Relaxed structures: I4/mmm Ba2ZrS4(001) on Pnma Ca2SiO4(100)

4 cells of Ba2ZrS4(001) on 3 of Ca2SiO4(100), with [010] along [001]; the film is strained by +2.3% and +2.0% in the plane and −0.9% along its normal. The learned potential PET-MAD placed the film on the substrate, for up to three pairs of terminations. DFT then relaxed up to 6 Å on each side of the interface, with the rest of the substrate held and the rest of the film rigid, and the same atoms of each slab alone.

The interface (24 Ba, 48 Ca, 96 O, 48 S, 24 Si and 12 Zr atoms), relaxed in r2SCAN+rVV10:
252
Lattice="5.0723 0 0 0 20.2354 0 0 0 57.6" pbc="T T F"
Ca 2.29 5.062 6.96
Ca 2.29 11.807 6.96
Ca 2.29 18.552 6.96
O 1.528 0.314 7.318
O 1.532 3.062 7.32
O 1.528 7.059 7.318
O 1.532 9.807 7.32
O 1.528 13.804 7.318
O 1.532 16.552 7.32
Si 2.108 1.687 8.017
Si 2.108 8.432 8.017
Si 2.108 15.177 8.017
O 3.705 1.685 8.218
O 3.705 8.431 8.218
O 3.705 15.176 8.218
O 3.593 5.06 8.653
O 3.593 11.805 8.653
O 3.593 18.55 8.653
Ca 5.015 0.055 9.089
Ca 5.016 3.319 9.086
Ca 5.015 6.8 9.089
Ca 5.016 10.064 9.086
Ca 5.015 13.545 9.089
Ca 5.016 16.809 9.086
O 1.408 1.686 9.532
O 1.408 8.431 9.532
O 1.408 15.177 9.532
O 1.275 5.059 10.047
O 1.275 11.804 10.047
O 1.275 18.55 10.047
Si 2.891 5.059 10.175
Si 2.891 11.804 10.175
Si 2.891 18.549 10.175
O 3.541 3.753 10.908
O 3.541 6.364 10.91
O 3.541 10.498 10.908
O 3.541 13.11 10.91
O 3.541 17.243 10.908
O 3.541 19.855 10.91
Ca 2.571 1.687 11.479
Ca 2.571 8.432 11.479
Ca 2.571 15.177 11.479
Ca 0.053 5.059 12.177
Ca 0.053 11.804 12.177
Ca 0.053 18.549 12.177
O 1.028 0.372 12.807
O 1.028 3 12.807
O 1.028 7.117 12.807
O 1.028 9.745 12.807
O 1.028 13.862 12.807
O 1.028 16.491 12.807
Si 0.366 1.686 13.546
Si 0.366 8.431 13.546
Si 0.366 15.177 13.546
O 3.812 1.686 13.588
O 3.812 8.431 13.588
O 3.812 15.177 13.588
O 4.046 5.059 14.19
O 4.046 11.804 14.19
O 4.046 18.549 14.19
Ca 2.536 0 14.627
Ca 2.536 3.373 14.627
Ca 2.536 6.745 14.627
Ca 2.536 10.118 14.627
Ca 2.536 13.49 14.627
Ca 2.536 16.863 14.627
O 1.026 1.686 15.065
O 1.026 8.431 15.065
O 1.026 15.177 15.065
O 1.26 5.059 15.666
Si 4.707 5.059 15.709
O 1.26 11.804 15.666
Si 4.707 11.804 15.709
O 1.26 18.549 15.666
Si 4.707 18.549 15.709
O 4.044 3.745 16.448
O 4.044 6.373 16.448
O 4.044 10.49 16.448
O 4.044 13.118 16.448
O 4.044 17.235 16.448
O 4.044 19.863 16.448
Ca 5.019 1.686 17.078
Ca 5.019 8.431 17.078
Ca 5.019 15.177 17.078
Ca 2.483 5.059 17.764
Ca 2.483 11.804 17.764
Ca 2.483 18.549 17.764
O 1.508 0.372 18.394
O 1.508 3 18.394
O 1.508 7.117 18.394
O 1.508 9.745 18.394
O 1.508 13.862 18.394
O 1.508 16.491 18.394
Si 2.17 1.686 19.133
Si 2.17 8.431 19.133
Si 2.17 15.177 19.133
O 3.796 1.686 19.175
O 3.796 8.431 19.175
O 3.796 15.177 19.175
O 3.563 5.059 19.777
O 3.563 11.804 19.777
O 3.563 18.549 19.777
Ca 0 0 20.214
Ca 0 3.373 20.214
Ca 0 6.745 20.214
Ca 0 10.118 20.214
Ca 0 13.49 20.214
Ca 0 16.863 20.214
O 1.51 1.686 20.652
O 1.51 8.431 20.652
O 1.51 15.177 20.652
O 1.276 5.059 21.253
Si 2.902 5.059 21.295
O 1.276 11.804 21.253
Si 2.902 11.804 21.295
O 1.276 18.549 21.253
Si 2.902 18.549 21.295
O 3.564 3.745 22.034
O 3.564 6.373 22.034
O 3.564 10.49 22.034
O 3.564 13.118 22.034
O 3.564 17.235 22.034
O 3.564 19.863 22.034
Ca 2.59 1.686 22.664
Ca 2.59 8.431 22.664
Ca 2.59 15.177 22.664
Ca 0.045 5.053 23.353
Ca 0.046 11.809 23.351
Ca 0.044 18.547 23.355
O 1.024 7.116 23.925
O 1.025 9.748 23.926
O 1.008 0.374 23.964
O 1.014 2.992 23.957
O 1.016 13.868 23.958
O 1.009 16.485 23.966
Si 0.35 1.686 24.695
Si 0.377 8.432 24.654
O 3.832 8.432 24.75
Si 0.35 15.173 24.697
O 3.8 1.683 24.789
O 3.8 15.176 24.788
O 4.002 5.023 25.346
O 4.008 11.837 25.346
O 3.967 18.545 25.327
Ca 2.498 3.397 25.788
Ca 2.537 6.705 25.757
Ca 2.539 10.156 25.758
Ca 2.501 13.463 25.785
Ca 2.485 16.882 25.813
Ca 2.486 20.21 25.809
O 1.019 1.689 26.216
O 1.098 8.432 26.156
O 1.017 15.168 26.219
O 1.236 5.059 26.703
O 1.241 11.802 26.714
O 1.215 18.547 26.684
Si 4.686 18.547 26.812
Si 4.703 5.093 26.851
Si 4.707 11.768 26.851
O 4.063 6.458 27.516
O 4.063 10.406 27.519
O 4.116 3.737 27.622
O 4.118 13.124 27.62
O 4.065 17.243 27.595
O 4.062 19.85 27.593
Ca 4.869 1.607 28.04
Ca 0.042 8.428 28
Ca 4.869 15.249 28.049
Ba 2.98 12.533 29.831
S 1.718 1.205 29.871
Ba 2.996 4.285 29.857
S 1.73 15.636 29.871
Ba 3.214 18.544 29.871
S 0.842 6.44 30.055
S 0.839 10.377 30.056
Ba 3.272 8.409 30.768
S 0.969 18.534 32.171
Zr 1.067 0.85 32.442
S 0.919 3.42 32.388
S 0.922 13.41 32.382
Zr 1.071 15.98 32.44
S 3.635 0.785 32.545
S 3.638 16.047 32.55
Zr 0.842 5.884 32.592
S 3.421 5.904 32.579
Zr 0.842 10.947 32.591
S 3.421 10.926 32.571
S 0.927 8.415 32.829
Ba 3.554 3.356 34.685
Ba 3.554 8.415 34.685
Ba 3.554 13.474 34.685
Ba 3.554 18.533 34.685
S 1.018 0.827 35.052
S 1.018 5.886 35.052
S 1.018 10.945 35.052
S 1.018 16.004 35.052
S 3.554 3.356 37.745
S 3.554 8.415 37.745
S 3.554 13.474 37.745
S 3.554 18.533 37.745
Ba 1.018 0.827 38.112
Ba 1.018 5.886 38.112
Ba 1.018 10.944 38.112
Ba 1.018 16.003 38.112
S 3.554 0.827 40.303
S 1.018 3.356 40.303
Zr 3.554 3.357 40.302
S 3.554 5.886 40.303
S 1.018 8.415 40.303
Zr 3.554 8.415 40.302
S 3.554 10.945 40.303
S 1.018 13.473 40.303
Zr 3.554 13.474 40.302
S 3.554 16.003 40.303
S 1.018 18.532 40.303
Zr 3.554 18.533 40.302
Ba 1.018 0.827 42.493
Ba 1.018 5.886 42.493
Ba 1.018 10.944 42.493
Ba 1.018 16.003 42.493
S 3.554 3.357 42.86
S 3.554 8.415 42.86
S 3.554 13.474 42.86
S 3.554 18.533 42.86
S 1.018 0.827 45.552
S 1.018 5.886 45.552
S 1.018 10.945 45.552
S 1.018 16.003 45.552
Ba 3.554 3.356 45.919
Ba 3.554 8.415 45.919
Ba 3.554 13.474 45.919
Ba 3.554 18.533 45.919
Zr 1.026 0.827 48.146
S 3.557 0.825 48.113
S 1.025 3.354 48.112
Zr 1.026 5.886 48.146
S 3.557 5.884 48.113
S 1.025 8.413 48.112
Zr 1.026 10.944 48.146
S 3.557 10.943 48.113
S 1.025 13.472 48.112
Zr 1.026 16.003 48.146
S 3.557 16.002 48.113
S 1.025 18.531 48.112
Ba 3.565 3.356 50.198
Ba 3.565 8.414 50.198
Ba 3.565 13.473 50.198
Ba 3.565 18.532 50.198
S 1.008 0.821 50.659
S 1.008 5.88 50.659
S 1.008 10.939 50.659
S 1.008 15.998 50.659

The strained slab of I4/mmm Ba2ZrS4(001) alone (24 Ba, 48 S and 12 Zr atoms), relaxed in r2SCAN+rVV10:
84
Lattice="5.0723 0 0 0 20.2354 0 0 0 34.56" pbc="T T F"
S 0.967 0.811 6.926
S 0.977 5.877 6.925
S 0.971 10.939 6.923
S 0.972 16.005 6.924
Ba 3.611 3.354 7.386
Ba 3.607 8.41 7.386
Ba 3.611 13.469 7.385
Ba 3.619 18.534 7.383
Zr 1.04 0.822 9.439
Zr 1.034 5.883 9.44
Zr 1.035 10.942 9.437
Zr 1.039 16.002 9.436
S 3.562 0.825 9.47
S 1.044 3.353 9.468
S 3.562 5.881 9.472
S 1.044 8.411 9.47
S 3.561 10.941 9.47
S 1.044 13.47 9.466
S 3.564 15.998 9.469
S 1.044 18.529 9.476
Ba 3.554 3.355 11.663
Ba 3.554 8.414 11.663
Ba 3.554 13.473 11.663
Ba 3.554 18.531 11.663
S 1.018 0.826 12.029
S 1.018 5.885 12.029
S 1.018 10.944 12.029
S 1.018 16.002 12.029
S 3.554 3.355 14.722
S 3.554 8.414 14.722
S 3.554 13.473 14.722
S 3.554 18.532 14.722
Ba 1.018 0.825 15.089
Ba 1.018 5.884 15.089
Ba 1.018 10.943 15.089
Ba 1.018 16.002 15.089
S 3.554 0.826 17.28
S 1.018 3.354 17.28
Zr 3.555 3.355 17.279
S 3.554 5.884 17.28
S 1.018 8.413 17.28
Zr 3.555 8.414 17.279
S 3.554 10.943 17.28
S 1.018 13.472 17.28
Zr 3.555 13.473 17.279
S 3.554 16.002 17.28
S 1.018 18.531 17.28
Zr 3.555 18.532 17.279
Ba 1.018 0.825 19.47
Ba 1.018 5.884 19.47
Ba 1.018 10.943 19.47
Ba 1.018 16.002 19.47
S 3.554 3.355 19.837
S 3.554 8.414 19.837
S 3.554 13.473 19.837
S 3.554 18.532 19.837
S 1.018 0.826 22.53
S 1.018 5.885 22.53
S 1.018 10.943 22.53
S 1.018 16.002 22.53
Ba 3.554 3.355 22.897
Ba 3.554 8.414 22.897
Ba 3.554 13.472 22.897
Ba 3.554 18.531 22.897
Zr 1.026 0.825 25.124
S 3.557 0.824 25.091
S 1.025 3.353 25.089
Zr 1.026 5.884 25.124
S 3.557 5.883 25.091
S 1.025 8.412 25.089
Zr 1.026 10.943 25.124
S 3.557 10.941 25.091
S 1.025 13.47 25.089
Zr 1.026 16.002 25.124
S 3.557 16 25.091
S 1.025 18.529 25.089
Ba 3.565 3.354 27.175
Ba 3.565 8.413 27.175
Ba 3.565 13.472 27.175
Ba 3.565 18.531 27.175
S 1.008 0.82 27.637
S 1.008 5.878 27.637
S 1.008 10.937 27.637
S 1.008 15.996 27.637
